Relaxed structures from a DFT study of NMe3 adsorbed on amorphous Al2O3 with 7.2 OH per nm²

They can include metastable forms and reference structures, such as a clean host or a free molecule. Learned potentials proposed many of the starting structures, and made any amorphous part.

A slab (Al36C3H23NO61), relaxed in r2SCAN+rVV10 with the first 52 atoms held:
124
Lattice="10.3634 0 0 -0.0736 10.699 0 0 0 33" pbc="T T F"
H 0.559 4.656 5
H 9.607 0.713 5.199
H 5.632 10.403 5.731
O 0.467 5.129 5.829
O 9.748 10.666 5.761
H 9.216 6.821 6.071
O 5.081 10.394 6.52
H 5.85 3.325 6.611
H 1.074 0.032 6.696
O 8.667 6.339 6.703
O 9.895 2.857 6.856
O 7.309 9.059 6.923
O 7.394 1.112 7.008
O 5.21 2.731 7.013
O 2.407 3.369 7.13
Al 9.449 4.684 7.081
Al 1.776 5.05 7.104
O 2.843 6.349 7.106
Al 8.641 10.293 7.097
O 1.708 0.529 7.281
Al 1.059 2.227 7.485
Al 5.694 1.061 7.626
O 7.882 4.029 7.639
O 9.609 8.793 7.656
Al 5.698 9.097 7.78
Al 8.473 2.212 7.85
Al 8.071 7.673 7.858
O 3.776 9.044 8.201
Al 3.864 3.176 8.336
O 0.419 4.942 8.326
O 9.387 0.712 8.424
Al 3.141 7.388 8.432
O 4.031 1.361 8.509
O 6.329 7.542 8.528
Al 2.936 10.63 8.5
O 5.972 10.427 8.972
Al 6.879 4.149 9.114
O 0.801 2.328 9.245
O 5.134 4.168 9.174
Al 10.305 8.272 9.16
O 1.593 7.613 9.329
O 9.011 7.104 9.36
O 7.605 2.534 9.503
O 2.728 4.054 9.619
Al 0.226 0.58 9.739
O 4.096 6.629 9.674
Al 0.954 4.024 9.782
O 1.936 10.629 9.955
O 7.274 5.504 10.122
Al 5.875 6.843 10.183
O 9.971 9.604 10.252
Al 4.009 4.947 10.604
Al 5.902 10.124 10.644
Al 8.889 5.938 10.715
O 10.039 4.536 10.947
Al 8.038 1.823 11.083
Al 1.994 7.264 11.078
O 9.757 1.325 11.217
O 6.371 8.444 11.199
O 4.397 10.542 11.496
O 6.89 0.578 11.576
O 2.478 5.644 11.567
O 5.236 5.965 11.614
O 0.273 7.426 11.652
Al 2.561 10.396 11.685
O 4.532 3.546 11.754
Al 10.103 9.124 11.899
O 2.752 8.53 12.053
O 7.703 3.135 12.204
O 2.321 1.433 12.343
O 8.601 5.95 12.518
O 0.896 10.224 12.524
Al 0.416 1.203 12.715
Al 6.044 3.36 12.745
Al 3.512 2.596 12.846
Al 9.555 4.364 12.816
Al 7.066 8.457 12.88
Al 5.352 0.23 13.033
O 8.811 8.653 12.962
Al 2.249 5.344 13.308
Al 5.141 6.131 13.314
O 0.25 2.914 13.366
Al 9.942 7.001 13.415
O 5.118 1.919 13.515
O 0.526 5.477 13.523
H 1.172 3.266 13.662
O 2.635 3.737 13.812
O 6.613 9.967 13.769
O 9.446 0.883 13.942
O 6.018 4.695 13.902
O 3.493 6.553 13.871
O 6.468 7.144 13.867
Al 2.852 8.322 13.919
O 3.884 9.994 13.903
O 0.991 8.023 14.138
O 8.622 4.138 14.417
Al 7.561 5.624 14.468
Al 8.056 10.62 14.6
Al 9.149 2.487 14.851
O 8.924 6.817 14.934
H 3.883 10.082 14.871
H 0.789 8.396 15.003
O 7.572 1.525 15.32
H 6.667 1.843 15.271
H 8.687 7.688 15.317
O 3.037 8.598 15.68
O 8.496 9.432 15.802
H 5.178 4.449 16.141
O 10.012 2.445 16.344
H 5.308 6.895 16.252
H 2.85 7.876 16.279
H 0.477 2.914 16.435
N 6.947 5.567 16.475
H 6.608 3.497 16.597
H 6.848 7.681 16.613
H 8.978 9.752 16.566
C 6.06 4.42 16.775
C 6.227 6.813 16.832
H 8.696 4.543 17.085
H 8.772 6.306 17.244
C 8.134 5.436 17.359
H 5.765 4.453 17.829
H 5.979 6.8 17.899
H 7.801 5.355 18.399

A slab (Al36C3H23NO61), relaxed in r2SCAN+rVV10 with the first 52 atoms held:
124
Lattice="10.3634 0 0 -0.0736 10.699 0 0 0 33" pbc="T T F"
H 0.559 4.656 5
H 9.607 0.713 5.199
H 5.632 10.403 5.731
O 0.467 5.129 5.829
O 9.748 10.666 5.761
H 9.216 6.821 6.071
O 5.081 10.394 6.52
H 5.85 3.325 6.611
H 1.074 0.032 6.696
O 8.667 6.339 6.703
O 9.895 2.857 6.856
O 7.309 9.059 6.923
O 7.394 1.112 7.008
O 5.21 2.731 7.013
O 2.407 3.369 7.13
Al 9.449 4.684 7.081
Al 1.776 5.05 7.104
O 2.843 6.349 7.106
Al 8.641 10.293 7.097
O 1.708 0.529 7.281
Al 1.059 2.227 7.485
Al 5.694 1.061 7.626
O 7.882 4.029 7.639
O 9.609 8.793 7.656
Al 5.698 9.097 7.78
Al 8.473 2.212 7.85
Al 8.071 7.673 7.858
O 3.776 9.044 8.201
Al 3.864 3.176 8.336
O 0.419 4.942 8.326
O 9.387 0.712 8.424
Al 3.141 7.388 8.432
O 4.031 1.361 8.509
O 6.329 7.542 8.528
Al 2.936 10.63 8.5
O 5.972 10.427 8.972
Al 6.879 4.149 9.114
O 0.801 2.328 9.245
O 5.134 4.168 9.174
Al 10.305 8.272 9.16
O 1.593 7.613 9.329
O 9.011 7.104 9.36
O 7.605 2.534 9.503
O 2.728 4.054 9.619
Al 0.226 0.58 9.739
O 4.096 6.629 9.674
Al 0.954 4.024 9.782
O 1.936 10.629 9.955
O 7.274 5.504 10.122
Al 5.875 6.843 10.183
O 9.971 9.604 10.252
Al 4.009 4.947 10.604
Al 5.899 10.125 10.646
Al 8.887 5.937 10.717
O 10.038 4.535 10.949
Al 8.035 1.822 11.085
Al 1.993 7.264 11.078
O 9.757 1.329 11.208
O 6.375 8.447 11.202
O 4.397 10.534 11.507
O 6.892 0.573 11.58
O 2.475 5.645 11.565
O 5.233 5.975 11.611
O 0.27 7.423 11.654
Al 2.559 10.394 11.684
O 4.532 3.558 11.755
Al 10.099 9.123 11.899
O 2.747 8.529 12.056
O 7.703 3.13 12.209
O 2.312 1.433 12.326
O 8.598 5.942 12.527
O 0.89 10.223 12.531
Al 0.412 1.205 12.7
Al 3.508 2.592 12.828
Al 6.042 3.337 12.763
Al 9.555 4.353 12.816
Al 7.066 8.463 12.884
Al 5.356 0.229 13.048
O 8.813 8.643 12.968
Al 2.248 5.34 13.302
Al 5.146 6.128 13.308
O 0.257 2.907 13.374
Al 9.944 6.996 13.417
O 5.091 1.912 13.493
O 0.526 5.47 13.522
H 1.192 3.262 13.658
O 2.622 3.728 13.801
O 6.624 9.971 13.789
O 9.407 0.899 13.902
O 6.029 4.697 13.886
O 3.498 6.542 13.872
O 6.469 7.147 13.868
Al 2.859 8.313 13.92
O 3.891 9.976 13.915
O 1 8.011 14.141
O 8.633 4.128 14.426
Al 7.566 5.618 14.446
Al 8.07 10.615 14.619
Al 9.195 2.485 14.853
O 8.931 6.804 14.944
H 3.899 10.062 14.883
H 0.827 8.32 15.038
H 8.692 7.677 15.319
O 7.646 1.509 15.394
O 3.037 8.565 15.69
O 8.527 9.431 15.82
H 4.947 4.818 16.148
H 7.186 1.613 16.227
O 10.092 2.436 16.329
H 6.193 3.587 16.279
H 5.493 7.135 16.272
H 2.915 7.81 16.264
H 0.502 2.99 16.431
N 6.906 5.564 16.45
H 9.138 9.734 16.495
C 5.858 4.543 16.674
H 7.111 7.654 16.748
C 6.361 6.875 16.876
H 8.458 4.252 17.058
H 8.84 5.969 17.183
C 8.057 5.229 17.323
H 5.653 4.458 17.747
H 6.069 6.824 17.931
H 7.732 5.223 18.369

A slab (Al36C3H23NO61), relaxed in r2SCAN+rVV10 with the first 52 atoms held:
124
Lattice="10.3634 0 0 -0.0736 10.699 0 0 0 33" pbc="T T F"
H 0.559 4.656 5
H 9.607 0.713 5.199
H 5.632 10.403 5.731
O 0.467 5.129 5.829
O 9.748 10.666 5.761
H 9.216 6.821 6.071
O 5.081 10.394 6.52
H 5.85 3.325 6.611
H 1.074 0.032 6.696
O 8.667 6.339 6.703
O 9.895 2.857 6.856
O 7.309 9.059 6.923
O 7.394 1.112 7.008
O 5.21 2.731 7.013
O 2.407 3.369 7.13
Al 9.449 4.684 7.081
Al 1.776 5.05 7.104
O 2.843 6.349 7.106
Al 8.641 10.293 7.097
O 1.708 0.529 7.281
Al 1.059 2.227 7.485
Al 5.694 1.061 7.626
O 7.882 4.029 7.639
O 9.609 8.793 7.656
Al 5.698 9.097 7.78
Al 8.473 2.212 7.85
Al 8.071 7.673 7.858
O 3.776 9.044 8.201
Al 3.864 3.176 8.336
O 0.419 4.942 8.326
O 9.387 0.712 8.424
Al 3.141 7.388 8.432
O 4.031 1.361 8.509
O 6.329 7.542 8.528
Al 2.936 10.63 8.5
O 5.972 10.427 8.972
Al 6.879 4.149 9.114
O 0.801 2.328 9.245
O 5.134 4.168 9.174
Al 10.305 8.272 9.16
O 1.593 7.613 9.329
O 9.011 7.104 9.36
O 7.605 2.534 9.503
O 2.728 4.054 9.619
Al 0.226 0.58 9.739
O 4.096 6.629 9.674
Al 0.954 4.024 9.782
O 1.936 10.629 9.955
O 7.274 5.504 10.122
Al 5.875 6.843 10.183
O 9.971 9.604 10.252
Al 4.009 4.947 10.604
Al 5.903 10.126 10.645
Al 8.888 5.936 10.713
O 10.038 4.534 10.947
Al 8.036 1.826 11.086
Al 1.993 7.265 11.078
O 9.755 1.325 11.217
O 6.374 8.444 11.195
O 4.397 10.538 11.5
O 6.891 0.579 11.579
O 2.475 5.645 11.564
O 5.236 5.969 11.615
O 0.27 7.428 11.653
Al 2.561 10.395 11.685
O 4.534 3.555 11.76
Al 10.101 9.127 11.899
O 2.752 8.529 12.053
O 7.701 3.135 12.211
O 2.314 1.435 12.332
O 8.6 5.95 12.517
O 0.897 10.222 12.525
Al 0.417 1.202 12.713
Al 3.506 2.595 12.836
Al 6.042 3.346 12.768
Al 9.553 4.36 12.816
Al 7.063 8.454 12.874
Al 5.349 0.23 13.041
O 8.808 8.662 12.966
Al 2.247 5.341 13.303
Al 5.142 6.126 13.314
O 0.247 2.91 13.371
Al 9.945 6.999 13.412
O 5.096 1.914 13.507
O 0.526 5.474 13.52
H 1.175 3.264 13.664
O 2.624 3.733 13.805
O 6.607 9.958 13.769
O 9.448 0.878 13.942
O 6.014 4.693 13.917
O 3.492 6.549 13.869
O 6.472 7.14 13.864
Al 2.853 8.319 13.918
O 3.875 9.993 13.906
O 0.994 8.019 14.137
O 8.628 4.139 14.423
Al 7.568 5.625 14.46
Al 8.065 10.596 14.589
Al 9.166 2.486 14.851
O 8.929 6.814 14.928
H 3.87 10.085 14.873
H 0.801 8.367 15.015
O 7.608 1.501 15.3
H 8.686 7.685 15.31
H 6.79 1.764 15.718
O 3.035 8.587 15.682
O 8.479 9.408 15.804
H 5.687 3.895 16.11
H 4.963 6.252 16.107
H 2.878 7.851 16.273
O 10.023 2.467 16.35
H 6.151 7.529 16.415
H 0.405 3.053 16.471
N 6.929 5.561 16.474
H 8.996 9.729 16.546
C 5.832 6.53 16.704
H 7.29 3.526 16.82
C 6.442 4.209 16.828
H 8.887 5.24 17.183
H 8.319 6.919 17.309
C 8.034 5.876 17.412
H 6.015 4.224 17.837
H 5.548 6.522 17.763
H 7.7 5.693 18.439

A slab (Al36C3H23NO61), relaxed in r2SCAN+rVV10 with the first 52 atoms held:
124
Lattice="10.3634 0 0 -0.0736 10.699 0 0 0 33" pbc="T T F"
H 0.559 4.656 5
H 9.607 0.713 5.199
H 5.632 10.403 5.731
O 0.467 5.129 5.829
O 9.748 10.666 5.761
H 9.216 6.821 6.071
O 5.081 10.394 6.52
H 5.85 3.325 6.611
H 1.074 0.032 6.696
O 8.667 6.339 6.703
O 9.895 2.857 6.856
O 7.309 9.059 6.923
O 7.394 1.112 7.008
O 5.21 2.731 7.013
O 2.407 3.369 7.13
Al 9.449 4.684 7.081
Al 1.776 5.05 7.104
O 2.843 6.349 7.106
Al 8.641 10.293 7.097
O 1.708 0.529 7.281
Al 1.059 2.227 7.485
Al 5.694 1.061 7.626
O 7.882 4.029 7.639
O 9.609 8.793 7.656
Al 5.698 9.097 7.78
Al 8.473 2.212 7.85
Al 8.071 7.673 7.858
O 3.776 9.044 8.201
Al 3.864 3.176 8.336
O 0.419 4.942 8.326
O 9.387 0.712 8.424
Al 3.141 7.388 8.432
O 4.031 1.361 8.509
O 6.329 7.542 8.528
Al 2.936 10.63 8.5
O 5.972 10.427 8.972
Al 6.879 4.149 9.114
O 0.801 2.328 9.245
O 5.134 4.168 9.174
Al 10.305 8.272 9.16
O 1.593 7.613 9.329
O 9.011 7.104 9.36
O 7.605 2.534 9.503
O 2.728 4.054 9.619
Al 0.226 0.58 9.739
O 4.096 6.629 9.674
Al 0.954 4.024 9.782
O 1.936 10.629 9.955
O 7.274 5.504 10.122
Al 5.875 6.843 10.183
O 9.971 9.604 10.252
Al 4.009 4.947 10.604
Al 5.902 10.124 10.644
Al 8.889 5.938 10.714
O 10.039 4.535 10.947
Al 8.038 1.824 11.084
Al 1.994 7.264 11.078
O 9.757 1.325 11.218
O 6.371 8.444 11.198
O 4.396 10.542 11.496
O 6.89 0.579 11.576
O 2.477 5.644 11.567
O 5.236 5.965 11.614
O 0.272 7.425 11.651
Al 2.561 10.396 11.685
O 4.532 3.547 11.754
Al 10.103 9.124 11.899
O 2.752 8.53 12.052
O 7.703 3.135 12.204
O 2.321 1.433 12.342
O 8.601 5.95 12.517
O 0.897 10.223 12.524
Al 0.416 1.202 12.716
Al 6.044 3.36 12.746
Al 3.511 2.596 12.845
Al 9.554 4.363 12.815
Al 7.065 8.456 12.878
Al 5.351 0.23 13.033
O 8.81 8.655 12.962
Al 2.248 5.343 13.307
Al 5.14 6.131 13.315
O 0.249 2.913 13.367
Al 9.941 7.001 13.414
O 5.117 1.919 13.515
O 0.526 5.476 13.523
H 1.172 3.266 13.662
O 2.634 3.737 13.811
O 6.611 9.966 13.767
O 9.448 0.881 13.945
O 6.017 4.695 13.905
O 3.492 6.554 13.871
O 6.468 7.143 13.866
Al 2.851 8.322 13.918
O 3.882 9.995 13.902
O 0.991 8.022 14.136
O 8.622 4.137 14.417
Al 7.562 5.623 14.467
Al 8.055 10.617 14.598
Al 9.15 2.487 14.852
O 8.923 6.818 14.931
H 3.879 10.084 14.87
H 0.789 8.395 15.002
O 7.573 1.522 15.316
H 6.668 1.841 15.285
H 8.682 7.689 15.314
O 3.034 8.599 15.679
O 8.484 9.427 15.802
H 5.265 4.325 16.137
H 5.237 6.785 16.228
O 10.009 2.45 16.347
H 2.847 7.878 16.279
H 0.473 2.92 16.438
N 6.952 5.562 16.476
H 6.748 3.478 16.642
H 6.728 7.667 16.576
H 8.962 9.745 16.57
C 6.136 4.367 16.787
C 6.158 6.769 16.81
H 8.764 4.663 17.091
H 8.714 6.427 17.263
C 8.139 5.513 17.367
H 5.82 4.403 17.835
H 5.908 6.76 17.877
H 7.806 5.403 18.404

A slab (Al36C3H23NO61), relaxed in r2SCAN+rVV10 with the first 52 atoms held:
124
Lattice="10.3634 0 0 -0.0736 10.699 0 0 0 33" pbc="T T F"
H 0.559 4.656 5
H 9.607 0.713 5.199
H 5.632 10.403 5.731
O 0.467 5.129 5.829
O 9.748 10.666 5.761
H 9.216 6.821 6.071
O 5.081 10.394 6.52
H 5.85 3.325 6.611
H 1.074 0.032 6.696
O 8.667 6.339 6.703
O 9.895 2.857 6.856
O 7.309 9.059 6.923
O 7.394 1.112 7.008
O 5.21 2.731 7.013
O 2.407 3.369 7.13
Al 9.449 4.684 7.081
Al 1.776 5.05 7.104
O 2.843 6.349 7.106
Al 8.641 10.293 7.097
O 1.708 0.529 7.281
Al 1.059 2.227 7.485
Al 5.694 1.061 7.626
O 7.882 4.029 7.639
O 9.609 8.793 7.656
Al 5.698 9.097 7.78
Al 8.473 2.212 7.85
Al 8.071 7.673 7.858
O 3.776 9.044 8.201
Al 3.864 3.176 8.336
O 0.419 4.942 8.326
O 9.387 0.712 8.424
Al 3.141 7.388 8.432
O 4.031 1.361 8.509
O 6.329 7.542 8.528
Al 2.936 10.63 8.5
O 5.972 10.427 8.972
Al 6.879 4.149 9.114
O 0.801 2.328 9.245
O 5.134 4.168 9.174
Al 10.305 8.272 9.16
O 1.593 7.613 9.329
O 9.011 7.104 9.36
O 7.605 2.534 9.503
O 2.728 4.054 9.619
Al 0.226 0.58 9.739
O 4.096 6.629 9.674
Al 0.954 4.024 9.782
O 1.936 10.629 9.955
O 7.274 5.504 10.122
Al 5.875 6.843 10.183
O 9.971 9.604 10.252
Al 4.009 4.947 10.604
Al 5.885 10.12 10.64
Al 8.893 5.932 10.699
O 10.056 4.55 10.95
Al 8.014 1.818 11.088
Al 1.991 7.266 11.084
O 9.739 1.322 11.214
O 6.372 8.449 11.191
O 4.386 10.535 11.496
O 6.881 0.557 11.578
O 2.482 5.649 11.575
O 5.234 5.973 11.621
O 0.272 7.42 11.663
Al 2.551 10.4 11.689
O 4.519 3.565 11.759
Al 10.097 9.123 11.897
O 2.732 8.535 12.064
O 7.632 3.126 12.177
O 2.314 1.425 12.331
O 8.616 5.925 12.51
O 0.876 10.228 12.536
Al 0.389 1.208 12.721
Al 3.495 2.593 12.825
Al 6.013 3.335 12.778
Al 9.678 4.357 12.812
Al 7.066 8.508 12.871
Al 5.351 0.239 13.033
O 8.817 8.608 12.955
O 0.325 2.927 13.296
Al 2.274 5.354 13.319
Al 5.126 6.147 13.323
O 5.069 1.915 13.496
O 0.553 5.513 13.542
Al 9.959 7.038 13.457
H 1.238 3.248 13.643
O 2.669 3.751 13.821
O 6.491 7.145 13.805
O 6.615 9.987 13.78
O 9.407 0.936 13.947
O 6.043 4.718 13.914
O 3.493 6.577 13.887
Al 2.845 8.343 13.934
O 3.891 9.985 13.901
Al 7.641 5.63 14.084
O 0.981 8.047 14.177
O 8.65 4.137 14.34
Al 8.017 10.684 14.662
Al 9.067 2.5 14.908
O 8.852 6.74 14.943
H 3.912 10.061 14.87
H 0.807 8.416 15.051
H 8.563 7.589 15.336
O 7.551 1.557 15.354
O 3.011 8.633 15.696
O 8.469 9.428 15.785
H 3.986 1.362 15.942
H 6.758 1.775 15.977
H 4.687 3.603 15.996
O 10.064 2.526 16.312
H 2.978 7.882 16.288
H 0.235 3.3 16.484
H 8.987 9.683 16.55
H 4.852 0.102 16.86
C 4.496 1.134 16.879
N 5.625 2.048 17.041
C 5.182 3.438 16.953
H 6.048 4.098 17.019
H 3.77 1.233 17.698
H 4.485 3.688 17.767
H 6.659 0.758 18.323
C 6.327 1.797 18.298
H 7.206 2.44 18.357
H 5.682 1.984 19.167
